Relaxed surfaces of TaAl3 (Pm-3m)

Miller indices refer to the conventional cell with roughly a = 4.0 Å. A slab's termination, or an adsorbate's site, needn't be the most stable one. Unless it was free, the lattice is the bulk crystal's, which may come from another functional.

A (111) slab (12 Al and 4 Ta atoms), relaxed in RPBE:
16
Lattice="5.6928 0 0 2.8464 4.9301 0 0 0 21.8723" pbc="T T F"
Al 4.279 2.471 7.277
Al 7.106 2.471 7.277
Al 5.693 4.919 7.277
Ta 0 0 7.634
Al 1.434 0.828 9.752
Al 4.259 0.828 9.752
Al 2.846 3.275 9.752
Ta 5.693 3.287 9.832
Ta 2.846 1.643 12.04
Al 5.693 1.655 12.12
Al 4.28 4.102 12.12
Al 7.106 4.102 12.12
Ta 0 0 14.238
Al 2.846 0.011 14.595
Al 1.433 2.459 14.595
Al 4.26 2.459 14.595

A (111) slab with O added as an adsorbate (36 Al, 1 O and 12 Ta atoms), relaxed in RPBE with the first 24 atoms held:
49
Lattice="8.5392 4.9301 0 0 9.8603 0 0 0 21.8723" pbc="T T F"
Al 1.413 2.471 6.027
Al 4.279 2.471 6.027
Al 0 4.919 6.027
Al 5.693 4.919 6.027
Al 1.433 7.401 6.027
Al 4.26 7.401 6.027
Al 7.126 7.401 6.027
Al 2.846 9.849 6.027
Al 7.106 12.331 6.027
Ta 0 0 6.384
Ta 2.846 4.93 6.384
Ta 5.693 9.86 6.384
Al 1.434 0.828 8.502
Al 2.846 3.275 8.502
Al 1.413 5.758 8.502
Al 4.28 5.758 8.502
Al 7.106 5.758 8.502
Al 0 8.205 8.502
Al 5.693 8.205 8.502
Al 4.259 10.688 8.502
Al 7.126 10.688 8.502
Ta 0 3.287 8.582
Ta 5.693 3.287 8.582
Ta 2.846 8.217 8.582
Al 0 1.624 10.843
Ta 2.833 1.663 10.816
Ta 0 6.557 10.775
Ta 5.707 6.593 10.816
Al 1.399 4.098 10.876
Al 4.279 4.114 10.874
Al 2.855 6.586 10.86
Al 1.438 9.026 10.871
Al 4.26 9.044 10.874
Al 7.14 9.028 10.876
Al 5.684 11.516 10.86
Al 7.101 13.956 10.871
Ta 2.827 4.951 12.987
Ta 0 9.837 13.014
Ta 5.712 9.881 12.987
Al 5.66 4.933 13.32
Al 0 5.017 13.32
Al 1.413 7.41 13.309
Al 4.268 7.39 13.349
Al 2.879 9.863 13.32
Al 4.271 12.32 13.349
Al 7.126 12.34 13.309
Al 1.525 2.538 13.382
Al 7.014 7.468 13.382
O 0 1.832 14.134

A (111) slab with O added as an adsorbate (36 Al, 1 O and 12 Ta atoms), relaxed in RPBE with the first 24 atoms held:
49
Lattice="8.5392 4.9301 0 0 9.8603 0 0 0 21.8723" pbc="T T F"
Al 1.413 2.471 6.027
Al 4.279 2.471 6.027
Al 0 4.919 6.027
Al 5.693 4.919 6.027
Al 1.433 7.401 6.027
Al 4.26 7.401 6.027
Al 7.126 7.401 6.027
Al 2.846 9.849 6.027
Al 7.106 12.331 6.027
Ta 0 0 6.384
Ta 2.846 4.93 6.384
Ta 5.693 9.86 6.384
Al 1.434 0.828 8.502
Al 2.846 3.275 8.502
Al 1.413 5.758 8.502
Al 4.28 5.758 8.502
Al 7.106 5.758 8.502
Al 0 8.205 8.502
Al 5.693 8.205 8.502
Al 4.259 10.688 8.502
Al 7.126 10.688 8.502
Ta 0 3.287 8.582
Ta 5.693 3.287 8.582
Ta 2.846 8.217 8.582
Ta 0.016 6.59 10.798
Ta 5.683 6.579 10.784
Ta 2.84 11.482 10.798
Al 1.419 4.094 10.869
Al 4.275 4.098 10.857
Al 7.103 4.116 10.925
Al 2.848 6.578 10.855
Al 8.526 6.58 10.924
Al 1.457 9.019 10.856
Al 4.266 9.035 10.855
Al 7.127 9.039 10.857
Al 5.703 11.515 10.869
Ta 2.864 4.938 12.986
Ta 5.695 9.841 12.986
Ta 0.051 9.83 13.08
Al 1.482 2.48 13.307
Al 0.019 4.917 13.344
Al 5.654 4.929 13.33
Al 1.425 7.374 13.346
Al 4.252 7.405 13.293
Al 7.097 7.43 13.33
Al 2.866 9.869 13.345
Al 4.29 12.316 13.345
Al 7.133 12.267 13.307
O 7.048 5.791 14.232
